Relaxed point defects in MgCd2Se2S (Cmc21)

Each is one defect in a periodic cell, named by the atoms that it adds and removes. Nearby atoms may have rearranged, and its site needn't be the most stable one. Unless it was free, the lattice is the bulk crystal's, which may come from another functional.

One Cd vacancy (Cd31Mg16S16Se32, charge -2), relaxed in r2SCAN:
95
Lattice="0 -14.6448 0 -12.7319 -7.3224 0 0 -7.3224 -13.7428" pbc="T T T"
Mg -12.722 -28.178 -13.69
Mg -6.388 -24.523 -13.728
Cd -10.704 -24.386 -13.718
Mg -6.385 -17.19 -13.741
Cd -8.438 -13.369 -13.686
S -6.378 -17.186 -11.295
S -12.687 -13.518 -11.317
S -0.004 -13.535 -11.3
S -6.375 -9.865 -11.285
Se -8.401 -20.713 -11.202
Se -4.32 -20.681 -11.188
Se -10.677 -17.041 -11.197
Se -2.042 -17.04 -11.193
Se -4.339 -13.37 -11.193
Se -2.039 -9.723 -11.189
Se -10.715 -24.548 -11.128
Se -8.574 -13.273 -11.11
Cd -8.531 -23.306 -10.48
Cd -10.681 -19.58 -10.456
Cd -1.927 -19.631 -10.485
Cd -4.322 -15.923 -10.45
Cd -8.403 -15.784 -10.474
Cd -4.33 -8.589 -10.453
Mg -12.644 -23.138 -10.351
Cd -2.048 -12.265 -10.442
Mg -6.373 -19.423 -10.315
Mg -12.714 -15.68 -10.348
Mg -6.464 -12.146 -10.338
Se -10.728 -12.276 -7.973
S -12.721 -23.094 -7.876
S -6.367 -19.429 -7.857
S -6.379 -12.116 -7.862
S -0.005 -8.435 -7.871
Se -8.419 -23.242 -7.782
Se -10.696 -19.575 -7.78
Se -2.04 -19.59 -7.785
Se -8.396 -15.913 -7.775
Se -4.324 -15.925 -7.771
Se -2.045 -12.26 -7.763
Se -4.332 -8.598 -7.772
Cd -10.69 -24.491 -7.067
Cd -8.535 -13.322 -7.065
Cd -8.42 -20.72 -7.016
Cd -4.306 -20.696 -7.011
Cd -2.027 -17.053 -7.034
Cd -10.679 -17.018 -7.033
Cd -4.343 -13.376 -7.016
Cd -2.037 -9.703 -7.02
Mg -12.727 -20.869 -6.889
Mg -6.379 -17.185 -6.875
Mg -12.654 -13.481 -6.912
Mg -6.389 -9.874 -6.891
S -6.37 -17.195 -4.416
Se -10.696 -17.042 -4.361
S -0.003 -13.528 -4.435
Se -8.402 -13.382 -4.354
S -6.372 -9.864 -4.426
Se -10.695 -9.708 -4.358
S -0.004 -6.209 -4.431
Se -8.41 -20.699 -4.35
Se -2.047 -17.04 -4.349
Se -4.331 -13.379 -4.338
Se -2.047 -9.712 -4.344
Se -4.335 -6.051 -4.331
Cd -8.426 -15.91 -3.557
Cd -4.323 -15.921 -3.554
Cd -10.679 -12.25 -3.594
Cd -2.047 -12.256 -3.565
Cd -4.326 -8.594 -3.556
Cd -2.042 -4.938 -3.563
Cd -10.685 -19.578 -3.534
Cd -8.431 -8.592 -3.549
Mg -12.728 -23.093 -3.445
Mg -6.384 -19.433 -3.416
Mg -12.726 -15.768 -3.44
Mg -6.38 -12.108 -3.438
S -12.729 -15.783 -0.994
S -6.372 -12.114 -0.985
S -6.391 -4.796 -0.974
S -0.004 -1.127 -1.001
Se -10.689 -19.583 -0.909
Se -8.43 -15.933 -0.901
Se -4.33 -15.925 -0.889
Se -10.696 -12.257 -0.914
Se -2.046 -12.265 -0.911
Se -8.414 -8.577 -0.893
Se -4.325 -8.602 -0.892
Se -2.051 -4.94 -0.896
Cd -8.426 -13.397 -0.116
Cd -4.317 -13.378 -0.098
Cd -10.687 -9.713 -0.106
Cd -2.034 -9.728 -0.101
Cd -4.343 -6.053 -0.108
Cd -2.038 -2.39 -0.104
Mg -12.73 -13.547 -0.005
